Relaxed structures from a DFT study of the aqueous cleavage of the Ge-Si bond of Ge(SiH3)(OH)2-SiH3 (a cluster model of SiGe) by HF; 3 further explicit waters

They can include metastable forms and fragments. Learned potentials proposed many of the starting structures.

The reactants' complex (1 F, 1 Ge, 15 H, 5 O and 2 Si atoms, singlet), relaxed in B3LYP-D4 in a continuum of water:
24
pbc="F F F"
O -1.236 0.814 -0.123
Ge -0.115 -0.263 0.889
O 1.407 -0.379 -0.109
Si 0.277 1.032 2.878
Si -1.013 -2.494 0.913
F -0.358 2.971 -0.703
O 2.289 2.205 -0.426
O 0.783 -1.263 -2.62
O -1.819 -0.477 -2.391
H -0.757 2.046 -0.46
H 1.824 0.515 -0.209
H 1.343 0.367 3.666
H 0.701 2.399 2.491
H -0.978 1.089 3.668
H -2.428 -2.429 1.353
H -0.921 -3.071 -0.449
H -0.222 -3.306 1.868
H 2.656 2.579 0.39
H -1.53 0.353 -0.961
H 1.397 2.606 -0.508
H 0.931 -2.22 -2.645
H 1.076 -0.98 -1.717
H -0.912 -0.851 -2.542
H -2.394 -1.245 -2.254

The products' complex (1 F, 1 Ge, 15 H, 5 O and 2 Si atoms, singlet), relaxed in B3LYP-D4 in a continuum of water:
24
pbc="F F F"
O 0.479 0.529 -1.353
Ge -0.456 -0.917 -0.909
O -0.553 -1.139 0.85
Si 0.11 -2.896 -2.123
Si 2.92 -1.004 1.491
F -2.162 -0.455 -1.352
O -3.032 2.142 -0.883
O -0.471 1.167 2.275
O -0.53 2.686 0.002
H 0.187 1.345 -0.871
H -0.519 -0.292 1.374
H -0.207 -2.641 -3.546
H 1.553 -3.149 -1.922
H -0.718 -3.99 -1.569
H 2.261 -1.825 2.535
H 2.631 -1.569 0.151
H 4.387 -1.014 1.717
H -2.844 1.196 -1.049
H -3.706 2.145 -0.186
H -1.472 2.635 -0.306
H 0.397 1.23 2.703
H 2.425 0.392 1.564
H -0.242 3.602 -0.13
H -0.439 1.821 1.536

An intermediate (1 F, 1 Ge, 15 H, 5 O and 2 Si atoms, singlet), relaxed in B3LYP-D4 in a continuum of water:
24
pbc="F F F"
O -0.655 1.155 -0.774
Ge -0.616 -0.307 1.274
O 1.204 -0.125 1.016
Si -1.597 -1.985 -0.139
Si -1.628 1.681 2.162
F -0.421 -1.335 2.808
O 2.218 -1.259 -1.27
O 0.257 -0.291 -2.906
O 1.775 2.361 -0.023
H 0.114 1.755 -0.656
H 1.679 -0.428 1.808
H -0.517 -2.833 -0.7
H -2.379 -1.359 -1.23
H -2.49 -2.809 0.712
H -1.8 1.539 3.629
H -2.952 1.862 1.519
H -0.755 2.841 1.865
H -0.424 0.635 -1.585
H 1.878 -0.899 -0.414
H 2.211 -2.222 -1.158
H 0.976 -0.739 -2.392
H -0.296 -1.006 -3.256
H 2.461 2.287 -0.704
H 1.755 1.479 0.416

An intermediate (1 F, 1 Ge, 15 H, 5 O and 2 Si atoms, singlet), relaxed in B3LYP-D4 in a continuum of water:
24
pbc="F F F"
O 1.04 0.018 1.068
Ge 0.637 -1.719 0.966
O 1.684 -2.271 -0.39
Si -1.674 -2.345 0.973
Si -1.663 1.648 1.737
F 1.466 -2.418 2.394
O -0.325 2.741 -1.529
O 2.002 -0.689 -2.595
O 1.767 1.318 -1.032
H 0.194 0.551 1.355
H 1.587 -3.22 -0.575
H -2.19 -2.073 2.33
H -1.73 -3.789 0.644
H -2.339 -1.525 -0.062
H -3.032 1.007 1.9
H -2.046 2.595 0.593
H -1.767 2.672 2.858
H -0.916 2.666 -0.75
H -0.141 3.691 -1.615
H 1.853 0.585 -1.75
H 1.855 -1.356 -1.879
H 1.26 -0.799 -3.21
H 0.957 1.902 -1.256
H 1.522 0.81 -0.175

An intermediate (1 F, 1 Ge, 15 H, 5 O and 2 Si atoms, singlet), relaxed in B3LYP-D4 in a continuum of water:
24
pbc="F F F"
O -1.67 0.308 -1.086
Ge -1.09 -0.484 0.59
O 0.102 -1.601 -0.332
Si -3.111 -1.58 1.256
Si -0.117 1.52 1.46
F -0.28 -1.387 2.241
O 3.679 0.585 -0.175
O 0.214 1.451 -2.498
O 1.806 -0.371 -1.72
H -2.161 -0.314 -1.645
H 0.535 -2.156 0.339
H -4.228 -1.343 0.302
H -3.523 -1.083 2.594
H -2.868 -3.044 1.345
H -0.723 1.827 2.782
H -0.31 2.695 0.569
H 1.341 1.307 1.653
H 4.355 -0.077 0.044
H 3.302 0.847 0.681
H -0.565 1.075 -1.974
H 0.392 2.324 -2.115
H 1.25 0.43 -2.069
H 2.533 -0.01 -1.113
H 1.135 -0.917 -1.129
